Relaxed structures: Zn0.1875Cd0.8125Se/Zn0.5Mg0.5Se0.5Te0.5 on Zn0.125Cd0.875Se(001)

Each layer is strained to the substrate's lattice, and an alloy is one quasirandom cell.

Bulk Zn0.5Mg0.5Se0.5Te0.5, strained in its (001) plane (8 Mg, 8 Se, 8 Te and 8 Zn atoms), relaxed in r2SCAN+rVV10:
32
Lattice="8.5659 0 0 0 8.5659 0 0 0 11.939" pbc="T T T"
Mg 4.11 4.335 0.661
Mg 0.167 4.45 0.799
Mg 4.226 8.52 0.81
Zn 0.054 8.448 0.865
Se 6.472 8.42 2.139
Te 6.383 4.376 2.236
Se 2.084 8.543 2.276
Se 2.183 4.325 2.358
Mg 6.454 1.953 3.591
Zn 2.115 2.124 3.597
Zn 2.196 6.474 3.669
Zn 6.363 6.538 3.731
Se 4.254 6.557 5.056
Te 4.203 2.033 5.162
Te 0.023 6.455 5.178
Te 0.082 2.118 5.252
Mg 4.28 4.453 6.514
Zn 0.031 4.313 6.709
Zn 4.167 8.433 6.663
Zn 0.126 8.537 6.781
Te 6.391 8.519 8.115
Te 6.45 4.325 8.204
Se 2.182 8.449 8.169
Te 2.138 4.367 8.261
Mg 2.239 1.971 9.677
Zn 2.136 6.539 9.742
Mg 6.285 2.111 9.811
Mg 6.452 6.457 9.944
Se 0.139 6.537 11.239
Se 4.165 6.48 11.181
Te 0.027 2.056 11.328
Se 4.215 2.099 11.304

A superlattice of the two layers (20 Cd, 12 Mg, 36 Se, 12 Te and 16 Zn atoms), relaxed in r2SCAN:
96
Lattice="8.5659 0 0 0 8.5659 0 0 0 35.8568" pbc="T T T"
Cd 0 4.308 0.714
Cd 4.278 4.374 0.662
Cd 4.265 8.487 0.733
Zn 0.032 8.54 0.754
Se 6.548 8.553 2.139
Se 2.146 4.312 2.246
Se 6.414 4.307 2.236
Se 2.029 8.54 2.191
Cd 2.076 2.129 3.738
Cd 6.49 2.121 3.728
Cd 2.061 6.44 3.798
Cd 6.505 6.457 3.768
Se 4.285 2.138 5.187
Se 4.291 6.435 5.209
Se 8.562 2.147 5.398
Se 8.557 6.426 5.444
Cd 4.279 0.01 6.73
Zn 8.561 0.015 6.715
Cd 4.281 4.28 6.73
Zn 8.56 4.275 6.728
Se 2.018 0.005 8.116
Se 6.539 0.004 8.114
Se 2.014 4.284 8.14
Se 6.544 4.283 8.139
Cd 2.065 2.13 9.683
Cd 6.489 2.131 9.675
Cd 2.066 6.44 9.684
Cd 6.489 6.439 9.676
Se 4.282 2.155 11.128
Se 4.281 6.412 11.139
Se 8.554 2.038 11.32
Se 8.556 6.531 11.328
Cd 4.295 0.007 12.669
Zn 8.545 0.006 12.714
Cd 4.285 4.276 12.709
Cd 8.554 4.28 12.737
Se 2.034 0.02 14.07
Se 6.523 0.013 14.131
Se 2.141 4.258 14.257
Se 6.415 4.267 14.282
Cd 2.082 2.065 15.746
Cd 2.111 6.492 15.664
Cd 6.449 6.472 15.737
Cd 6.471 2.09 15.79
Se 4.248 6.465 17.216
Se 4.258 2.091 17.261
Se 0.033 6.501 17.298
Se 0.015 2.046 17.396
Mg 4.155 4.292 18.571
Mg 0.117 4.314 18.66
Zn 0.03 8.504 18.735
Mg 4.253 8.544 18.699
Se 6.477 8.465 20.038
Se 2.082 8.564 20.115
Se 2.165 4.307 20.186
Te 6.391 4.351 20.155
Mg 6.459 1.966 21.515
Zn 2.124 2.131 21.46
Zn 2.189 6.469 21.497
Zn 6.373 6.546 21.591
Se 4.247 6.556 22.899
Te 4.195 2.044 23.044
Te 0.033 6.456 23.034
Te 0.102 2.118 23.128
Mg 4.273 4.467 24.38
Zn 4.168 8.432 24.515
Zn 0.032 4.316 24.57
Zn 0.136 8.533 24.643
Se 2.19 8.448 26.028
Te 6.393 8.517 25.969
Te 6.448 4.327 26.06
Te 2.137 4.37 26.119
Mg 2.25 1.973 27.517
Zn 2.141 6.54 27.597
Mg 6.306 2.109 27.661
Mg 6.448 6.461 27.793
Se 4.168 6.465 29.032
Se 4.225 2.101 29.134
Se 0.138 6.539 29.079
Te 0.047 2.048 29.172
Mg 4.1 4.317 30.451
Mg 0.178 4.448 30.559
Mg 4.235 8.524 30.564
Zn 0.065 8.442 30.654
Se 6.458 8.423 31.905
Te 6.397 4.399 31.966
Se 2.168 4.326 32.141
Se 2.117 8.533 32.053
Mg 6.47 1.99 33.301
Zn 2.11 2.118 33.364
Zn 2.22 6.47 33.478
Zn 6.325 6.529 33.498
Te 4.239 2.121 34.879
Se 4.269 6.463 34.868
Te 8.562 6.54 34.927
Te 0.057 2.03 34.985
